Relaxed structures from a DFT study of Cl2 adsorbed on bare rutile TiO2(110)

They can include metastable forms and reference structures, such as a clean host or a free molecule. Learned potentials proposed many of the starting structures, and made any amorphous part.

A slab (Cl2H12O78Ti36), relaxed in r2SCAN+rVV10 with the first 54 atoms held:
128
Lattice="10.9719 0 0 3.3121 10.4601 0 0 0 27" pbc="T T F"
H 0.693 0.504 5
H 3.074 2.247 5
H 5.455 3.991 5
H 7.835 5.734 5
H 10.216 7.477 5
H 12.597 9.221 5
H 6.201 1.511 5.433
O 2.484 1.582 5.391
O 4.865 3.325 5.391
H 8.581 3.255 5.433
H 10.962 4.998 5.433
O 7.245 5.068 5.391
H 2.371 6.741 5.433
O 9.626 6.812 5.391
H 4.751 8.485 5.433
O 12.007 8.555 5.391
H 7.132 10.228 5.433
O 3.415 10.299 5.391
O 6.676 0.872 6.001
O 9.057 2.615 6.001
O 11.438 4.358 6.001
O 2.846 6.102 6.001
O 5.227 7.845 6.001
O 7.608 9.588 6.001
Ti 0 0 7.27
Ti 5.486 0 7.27
O 9.032 0.152 7.27
O 4.321 1.591 7.27
Ti 2.381 1.743 7.27
Ti 7.867 1.743 7.27
O 11.413 1.895 7.27
O 6.701 3.335 7.27
Ti 4.761 3.487 7.27
Ti 10.247 3.487 7.27
O 2.821 3.639 7.27
O 9.082 5.078 7.27
Ti 1.656 5.23 7.27
Ti 7.142 5.23 7.27
O 5.202 5.382 7.27
O 11.463 6.821 7.27
Ti 4.037 6.973 7.27
Ti 9.523 6.973 7.27
O 7.583 7.125 7.27
O 2.871 8.565 7.27
Ti 6.417 8.717 7.27
Ti 11.903 8.717 7.27
O 9.963 8.869 7.27
O 5.252 10.308 7.27
O 6.676 0.872 8.538
O 9.057 2.615 8.538
O 11.438 4.358 8.538
O 2.846 6.102 8.538
O 5.227 7.845 8.538
O 7.608 9.588 8.538
O 2.401 1.719 9.308
O 4.788 3.468 9.305
O 7.168 5.21 9.308
O 9.547 6.953 9.305
O 11.935 8.701 9.307
O 3.337 10.442 9.313
O 8.645 0.69 10.546
Ti 1.228 0.823 10.484
O 11.026 2.434 10.546
Ti 3.609 2.57 10.458
O 2.435 4.176 10.538
Ti 5.995 4.314 10.468
O 4.816 5.916 10.539
Ti 8.377 6.059 10.468
O 7.2 7.662 10.539
Ti 10.76 7.807 10.458
O 9.577 9.407 10.538
Ti 13.145 9.549 10.485
O 4.742 1.026 10.57
O 7.123 2.768 10.571
O 9.505 4.512 10.57
O 11.885 6.256 10.57
O 3.294 7.999 10.578
O 5.674 9.742 10.578
Ti 6.713 0.834 10.685
Ti 9.094 2.574 10.687
Ti 11.473 4.319 10.685
Ti 2.882 6.061 10.681
Ti 5.266 7.801 10.684
Ti 7.646 9.549 10.681
O 2.393 1.756 11.838
O 4.775 3.482 11.844
O 7.158 5.222 11.846
O 9.536 6.968 11.844
O 11.899 8.719 11.837
O 0.008 0.002 11.861
O 6.71 0.836 12.531
O 9.091 2.578 12.532
O 11.471 4.323 12.531
O 2.884 6.053 12.525
O 5.278 7.786 12.522
O 7.652 9.546 12.526
Ti 2.402 1.727 13.632
Ti 4.784 3.466 13.638
Ti 7.174 5.198 13.641
Ti 9.547 6.954 13.638
Ti 11.924 8.699 13.631
Ti 3.355 10.413 13.683
O 4.319 1.611 13.946
O 9.081 5.093 13.95
O 11.456 6.836 13.946
O 2.857 8.546 13.857
O 5.285 10.324 13.861
O 9.095 0.076 13.993
Ti 7.898 1.713 14.015
O 11.477 1.821 13.992
O 6.698 3.348 13.95
Ti 10.278 3.457 14.015
O 2.883 3.581 13.977
Ti 1.678 5.206 14.014
O 5.264 5.322 13.988
Ti 4.062 6.934 13.998
O 7.632 7.056 13.988
Ti 6.458 8.689 13.999
O 10.011 8.801 13.976
Ti 8.825 10.44 14.014
O 6.7 0.851 15.079
O 9.072 2.606 15.076
O 11.461 4.338 15.079
O 2.866 6.094 15.073
O 5.2 7.893 15.073
O 7.62 9.575 15.073
Cl 3.766 9.83 16.484
Cl 10.358 0.767 17.449

A slab (Cl2H12O78Ti36), relaxed in r2SCAN+rVV10 with the first 54 atoms held:
128
Lattice="10.9719 0 0 3.3121 10.4601 0 0 0 27" pbc="T T F"
H 0.693 0.504 5
H 3.074 2.247 5
H 5.455 3.991 5
H 7.835 5.734 5
H 10.216 7.477 5
H 12.597 9.221 5
H 6.201 1.511 5.433
O 2.484 1.582 5.391
O 4.865 3.325 5.391
H 8.581 3.255 5.433
H 10.962 4.998 5.433
O 7.245 5.068 5.391
H 2.371 6.741 5.433
O 9.626 6.812 5.391
H 4.751 8.485 5.433
O 12.007 8.555 5.391
H 7.132 10.228 5.433
O 3.415 10.299 5.391
O 6.676 0.872 6.001
O 9.057 2.615 6.001
O 11.438 4.358 6.001
O 2.846 6.102 6.001
O 5.227 7.845 6.001
O 7.608 9.588 6.001
Ti 0 0 7.27
Ti 5.486 0 7.27
O 9.032 0.152 7.27
O 4.321 1.591 7.27
Ti 2.381 1.743 7.27
Ti 7.867 1.743 7.27
O 11.413 1.895 7.27
O 6.701 3.335 7.27
Ti 4.761 3.487 7.27
Ti 10.247 3.487 7.27
O 2.821 3.639 7.27
O 9.082 5.078 7.27
Ti 1.656 5.23 7.27
Ti 7.142 5.23 7.27
O 5.202 5.382 7.27
O 11.463 6.821 7.27
Ti 4.037 6.973 7.27
Ti 9.523 6.973 7.27
O 7.583 7.125 7.27
O 2.871 8.565 7.27
Ti 6.417 8.717 7.27
Ti 11.903 8.717 7.27
O 9.963 8.869 7.27
O 5.252 10.308 7.27
O 6.676 0.872 8.538
O 9.057 2.615 8.538
O 11.438 4.358 8.538
O 2.846 6.102 8.538
O 5.227 7.845 8.538
O 7.608 9.588 8.538
O 2.408 1.726 9.305
O 4.787 3.468 9.308
O 7.166 5.21 9.305
O 9.554 6.958 9.308
O 11.928 8.699 9.313
O 3.333 10.437 9.308
O 8.645 0.691 10.546
Ti 1.229 0.827 10.458
O 11.026 2.433 10.539
Ti 3.615 2.571 10.468
O 2.436 4.173 10.539
Ti 5.997 4.316 10.468
O 4.819 5.919 10.539
Ti 8.38 6.064 10.458
O 7.197 7.664 10.539
Ti 10.765 7.806 10.485
O 9.576 9.408 10.547
Ti 13.132 9.539 10.484
O 4.743 1.026 10.57
O 7.124 2.769 10.57
O 9.504 4.514 10.57
O 11.885 6.256 10.578
O 3.293 7.999 10.578
O 5.673 9.743 10.57
Ti 6.714 0.831 10.687
Ti 9.092 2.576 10.685
Ti 11.474 4.318 10.681
Ti 2.886 6.058 10.684
Ti 5.266 7.806 10.681
Ti 7.644 9.55 10.685
O 0.012 0.014 11.837
O 2.395 1.739 11.844
O 4.777 3.479 11.846
O 7.155 5.225 11.844
O 9.519 6.976 11.838
O 11.912 8.719 11.861
O 6.711 0.835 12.532
O 9.091 2.58 12.531
O 11.475 4.311 12.526
O 2.897 6.043 12.522
O 5.272 7.802 12.526
O 7.641 9.553 12.531
Ti 2.403 1.724 13.638
Ti 4.794 3.456 13.641
Ti 7.167 5.212 13.638
Ti 9.543 6.957 13.632
Ti 3.334 10.445 13.631
Ti 11.947 8.671 13.683
O 4.318 1.606 13.95
O 6.701 3.351 13.95
O 9.075 5.094 13.946
O 11.449 6.804 13.861
O 2.905 8.582 13.857
O 5.251 10.328 13.946
O 9.097 0.078 13.992
Ti 7.897 1.714 14.015
O 11.474 1.839 13.976
Ti 10.27 3.464 14.014
O 2.884 3.579 13.988
Ti 1.682 5.192 13.999
O 5.252 5.314 13.988
Ti 4.078 6.946 13.998
O 7.63 7.058 13.977
Ti 6.445 8.698 14.014
O 10.026 8.794 13.992
Ti 8.829 10.431 14.015
O 6.691 0.864 15.076
O 9.081 2.595 15.079
O 11.458 4.351 15.073
O 2.82 6.151 15.074
O 5.239 7.833 15.073
O 7.632 9.569 15.079
Cl 12.374 8.103 16.484
Cl 11.354 9.536 17.449
